Relaxed structures: MgCl2 on GeI2

In the stack, the two sheets are strained by up to about 3% to share a cell.

The stack (Cl8Ge3I6Mg4), relaxed in r2SCAN+rVV10:
21
Lattice="7.281 0 0 -3.6405 6.3055 0 0 0 23.7608" pbc="T T F"
I 2.426 0.002 6.994
I 6.067 2.101 6.994
I 2.429 4.204 6.994
Ge 0 0.001 8.747
Ge 3.641 2.102 8.747
Ge -0.001 4.203 8.751
I 1.208 2.107 10.501
I -2.418 4.203 10.493
I 1.211 6.302 10.505
Cl 2.135 1.215 14.026
Cl 5.773 1.226 14.021
Cl 0.308 4.372 14.015
Cl 3.941 4.375 14.035
Mg 0.31 0.171 15.384
Mg 3.95 0.171 15.383
Mg -1.51 3.323 15.383
Mg 2.13 3.324 15.384
Cl 0.311 2.271 16.754
Cl 3.952 2.271 16.754
Cl -1.509 5.423 16.754
Cl 2.13 5.424 16.754
